Relaxed structures from a DFT study of a free-standing (110) film of 8 cation layers cut from monoclinic (P21/c) HfO2; with 3 × (O replaced by 2 F) on each face per 38 Å² cell

They can include metastable forms, forms that only their symmetry keeps from distorting, and reference structures, such as a clean host or a free molecule. Many lattices were held, and may come from another functional. Learned potentials proposed many of the starting structures, and made any amorphous part.

A film (12 F, 16 Hf and 26 O atoms), relaxed in r2SCAN+rVV10:
54
Lattice="5.2489 0 0 -0.8223 7.2154 0 0 0 30.7" pbc="T T F"
F 0.534 4.444 7.013
F 4.698 0.032 7.324
F 3.093 3.89 8.231
Hf -0.292 4.027 8.636
F 2.789 1.551 8.865
O 0.221 2.096 9.086
F 1.97 6.248 9.054
Hf 4.475 0.332 9.173
O -0.626 5.808 9.585
O 1.089 4.087 10.308
Hf 1.778 2.213 10.514
F 3.654 3.351 10.869
Hf 1.016 6.032 10.856
O 3.221 0.482 11.076
O 0.618 0.565 11.05
O -0.332 5.478 12.485
O 2.31 5.528 12.462
O 1.891 2.682 12.558
Hf 4.512 0.053 12.658
Hf 3.621 3.848 12.93
O 4.505 2.041 13.187
O 1.04 0.313 13.872
Hf 1.076 5.722 14.22
Hf 1.017 2.291 14.357
O 2.842 6.894 14.497
O -0.209 4.059 14.614
O 2.433 3.992 14.67
O 2.296 1.845 16.029
O 4.938 1.777 16.085
O 1.065 6.158 16.202
Hf 3.712 3.545 16.342
Hf 3.653 0.114 16.479
O 3.689 5.523 16.826
O 0.224 3.795 17.511
Hf 1.108 1.989 17.768
Hf 0.216 5.784 18.041
O 2.838 3.153 18.14
O 2.419 0.308 18.237
O 5.061 0.358 18.213
O 4.11 5.272 19.648
O 1.508 5.354 19.623
F 1.076 2.484 19.829
Hf 2.89 7.019 19.843
Hf 2.951 3.623 20.184
O 3.64 1.749 20.391
O 0.106 0.027 21.114
Hf 0.254 5.504 21.525
O 4.509 3.74 21.612
F 1.936 6.804 21.645
F 1.94 4.285 21.833
Hf 5.021 1.81 22.062
F 1.636 1.946 22.468
F 0.034 5.8 23.376
F 4.198 1.393 23.687

A film (12 F, 16 Hf and 26 O atoms), relaxed in r2SCAN+rVV10:
54
Lattice="5.2489 0 0 -0.8223 7.2154 0 0 0 30.6" pbc="T T F"
F 0.573 4.442 7.006
F 4.714 0.048 7.327
F 3.132 3.897 8.226
Hf -0.254 4.032 8.631
F 2.811 1.562 8.881
O 0.243 2.101 9.095
F 1.992 6.255 9.058
Hf 4.496 0.338 9.179
O -0.6 5.813 9.582
O 1.117 4.092 10.31
Hf 1.796 2.215 10.532
F 3.674 3.347 10.887
Hf 1.036 6.035 10.86
O 3.239 0.485 11.086
O 0.635 0.565 11.057
O -0.313 5.476 12.491
O 2.332 5.528 12.465
O 1.9 2.686 12.577
Hf 4.532 0.055 12.666
Hf 3.636 3.843 12.942
O 4.517 2.038 13.211
O 1.064 0.316 13.873
Hf 1.091 5.717 14.212
Hf 1.033 2.287 14.39
O 2.861 6.887 14.504
O -0.197 4.06 14.623
O 2.443 3.993 14.682
O 4.953 1.766 16.109
O 2.323 1.856 16.061
O 1.056 6.186 16.186
Hf 3.727 3.533 16.347
Hf 3.656 0.134 16.475
O 3.678 5.525 16.833
O 0.259 3.813 17.476
Hf 1.134 2.018 17.866
Hf 0.199 5.784 17.988
O 2.419 0.275 18.245
O 2.908 3.176 18.179
O 5.043 0.342 18.268
O 1.465 5.297 19.603
O 4.09 5.294 19.657
O 1.199 2.417 19.844
Hf 2.853 6.913 19.818
F 3.879 1.788 20.175
Hf 2.855 3.642 20.23
F 2.199 0.157 21.228
O 4.179 7.182 21.359
O 4.649 3.678 21.523
Hf 0.184 5.545 21.513
Hf 0.357 1.894 21.723
F 2.255 5.035 21.781
F 2.234 2.62 22.045
F 0.185 5.725 23.381
F 0.205 1.744 23.594

A film (12 F, 16 Hf and 26 O atoms), relaxed in r2SCAN+rVV10:
54
Lattice="5.2489 0 0 -0.8223 7.2154 0 0 0 30.5" pbc="T T F"
F 4.539 4.079 7.015
F 4.562 0.102 7.226
F 2.519 3.199 8.567
F 2.491 0.782 8.833
Hf 4.394 3.93 8.887
Hf 4.568 0.281 9.093
O 0.102 2.147 9.086
O -0.249 5.859 9.247
F 2.557 5.664 9.378
Hf 1.896 2.184 10.386
F 0.873 4.038 10.434
O 3.555 3.406 10.768
Hf 1.079 6.13 10.785
O 0.663 0.531 10.952
O 3.289 0.531 11.006
O -0.287 5.484 12.339
O 1.842 2.651 12.439
O 2.337 5.551 12.358
Hf 4.557 0.046 12.619
Hf 3.617 3.804 12.746
O 4.493 2.012 13.143
O 1.079 0.305 13.77
Hf 1.094 5.688 14.117
Hf 1.025 2.29 14.285
O 2.874 6.853 14.419
O 2.425 3.973 14.55
O -0.204 4.061 14.5
O 2.32 1.847 15.95
O 4.948 1.759 16
O 1.048 6.183 16.08
Hf 3.72 3.531 16.215
Hf 3.65 0.132 16.383
O 3.665 5.516 16.73
O 0.252 3.808 17.356
Hf 1.127 2.017 17.753
Hf 0.188 5.775 17.881
O 2.408 0.269 18.142
O 2.903 3.17 18.061
O 5.032 0.336 18.161
O 1.456 5.289 19.494
O 4.082 5.289 19.549
O 1.189 2.414 19.732
Hf 2.843 6.906 19.715
F 3.871 1.782 20.065
Hf 2.847 3.637 20.114
F 2.188 0.154 21.122
O 4.17 7.177 21.254
O 4.641 3.673 21.413
Hf 0.176 5.539 21.407
Hf 0.35 1.89 21.613
F 2.25 5.034 21.669
F 2.225 2.619 21.933
F 0.178 5.715 23.275
F 0.201 1.743 23.485

A film (12 F, 16 Hf and 26 O atoms), relaxed in r2SCAN+rVV10:
54
Lattice="5.2489 0 0 -0.8223 7.2154 0 0 0 30.4" pbc="T T F"
F 4.713 4.249 7.021
F 3.604 7.179 7.223
F 2.611 3.179 8.462
F 2.446 0.81 8.779
O 0.062 2.168 8.905
Hf 4.446 3.982 8.871
F -0.092 6.055 8.943
Hf 4.46 0.408 9.052
F 2.83 5.653 9.473
O 0.82 4.156 10.202
Hf 1.782 2.33 10.294
O 3.537 3.379 10.712
O 0.614 0.49 10.804
Hf 1.109 6.081 10.771
O 3.266 0.535 10.956
O -0.304 5.505 12.282
O 2.327 5.569 12.323
O 1.796 2.706 12.355
Hf 4.544 0.067 12.543
Hf 3.614 3.816 12.674
O 4.474 2.027 13.08
O 1.086 0.327 13.685
Hf 1.09 5.717 14.094
Hf 1.023 2.316 14.187
O -0.202 4.08 14.445
O 2.878 6.863 14.365
O 2.425 3.993 14.486
O 2.328 1.845 15.83
O 4.952 1.778 15.913
O 1.063 6.18 16.066
Hf 3.721 3.563 16.163
Hf 3.671 0.113 16.344
O 3.695 5.523 16.684
O 0.211 3.795 17.373
Hf 1.126 1.973 17.534
Hf 0.227 5.786 17.914
O 2.793 3.204 17.956
O 2.462 0.362 18.087
O 5.078 0.35 18.053
O 1.565 5.451 19.44
F 1.106 2.298 19.571
O 4.153 5.277 19.593
Hf 2.971 7.151 19.748
Hf 2.8 3.688 20
O 3.752 1.904 20.286
O 0.251 0.152 20.896
O 1.343 3.797 21.425
Hf 0.292 5.564 21.403
F 2.162 6.518 21.558
F 4.08 3.993 21.703
Hf 0.206 2.044 21.78
F 1.868 1.438 22.483
F 0.028 5.817 23.242
F 4.502 1.893 23.379

A film (12 F, 16 Hf and 26 O atoms), relaxed in r2SCAN+rVV10:
54
Lattice="5.2489 0 0 -0.8223 7.2154 0 0 0 30.5" pbc="T T F"
F 4.66 0.396 6.995
F 0.16 3.702 7.365
F 3.079 5.111 8.024
F 3.036 2.156 8.71
F 1.395 6.757 8.794
Hf 3.372 7.211 8.769
Hf 4.456 3.897 8.993
F 0.202 1.739 9.175
O 4.483 5.853 9.722
O 0.995 4.041 10.096
Hf 1.888 2.219 10.584
O 3.356 0.426 10.782
O 3.618 3.354 10.842
Hf 0.992 6.04 10.821
O 0.854 0.574 11.268
O -0.295 5.471 12.441
O 2.31 5.58 12.379
O 1.831 2.743 12.525
Hf 4.549 0.065 12.582
Hf 3.631 3.852 12.845
O 4.463 2.025 13.157
O 0.993 0.309 13.915
Hf 1.089 5.732 14.194
Hf 0.99 2.3 14.34
O 2.837 6.895 14.436
O 2.422 4.008 14.619
O -0.211 4.065 14.574
O 4.927 1.794 16.042
O 2.306 1.855 15.958
O 1.086 6.148 16.189
Hf 3.703 3.574 16.299
Hf 3.661 0.11 16.437
O 3.712 5.541 16.779
O 0.188 3.796 17.515
Hf 1.111 1.981 17.667
Hf 0.227 5.797 18.029
O 2.768 3.228 18.082
O 2.462 0.371 18.193
O 5.073 0.354 18.168
O 1.558 5.468 19.561
F 1.111 2.293 19.703
O 4.144 5.29 19.714
Hf 2.964 7.163 19.862
Hf 2.792 3.703 20.126
O 3.753 1.922 20.398
O 0.238 0.164 21.019
O 1.329 3.812 21.544
Hf 0.283 5.581 21.524
F 2.153 6.535 21.675
F 4.07 4.008 21.829
Hf 0.195 2.057 21.9
F 1.866 1.457 22.589
F 0.022 5.836 23.363
F 4.5 1.903 23.505

A film (12 F, 16 Hf and 26 O atoms), relaxed in r2SCAN+rVV10:
54
Lattice="5.2489 0 0 -0.8223 7.2154 0 0 0 30.1" pbc="T T F"
F 0.21 4.107 7.009
F 4.722 0.096 7.077
F 2.796 4.333 7.877
F 3.138 1.942 8.56
Hf 4.492 3.875 8.606
F 0.415 1.991 8.67
F 1.76 6.554 8.694
Hf 4.446 0.264 8.929
O 4.469 5.749 9.382
O 1.006 4.059 9.969
Hf 1.902 2.295 10.33
Hf 0.976 6.001 10.549
O 3.67 3.311 10.591
O 0.604 0.593 10.676
O 3.214 0.472 10.763
O 2.303 5.538 12.134
O -0.32 5.501 12.181
O 1.837 2.705 12.285
Hf 4.521 0.064 12.375
Hf 3.642 3.832 12.555
O 4.466 2.01 12.969
O 1.079 0.327 13.533
Hf 1.091 5.712 13.916
Hf 1.015 2.283 14.121
O 2.88 6.844 14.209
O -0.202 4.066 14.301
O 2.423 3.993 14.364
O 2.316 1.837 15.738
O 4.941 1.764 15.801
O 1.037 6.201 15.892
Hf 3.724 3.547 15.981
Hf 3.648 0.118 16.186
O 3.66 5.503 16.568
O 0.273 3.82 17.133
Hf 1.097 1.998 17.547
Hf 0.218 5.766 17.726
O 2.902 3.125 17.816
O 5.059 0.329 17.92
O 2.436 0.292 17.968
O 1.525 5.358 19.338
O 4.135 5.238 19.425
O 1.068 2.519 19.51
Hf 2.94 7.044 19.553
Hf 2.836 3.535 19.772
O 3.732 1.771 20.134
O 0.27 0.081 20.719
Hf 0.293 5.567 21.172
F 4.324 3.84 21.431
F 2.155 6.491 21.408
Hf 0.246 1.955 21.496
F 1.601 3.887 21.541
F 1.941 1.495 22.228
F 0.015 5.734 23.024
F 4.526 1.724 23.091
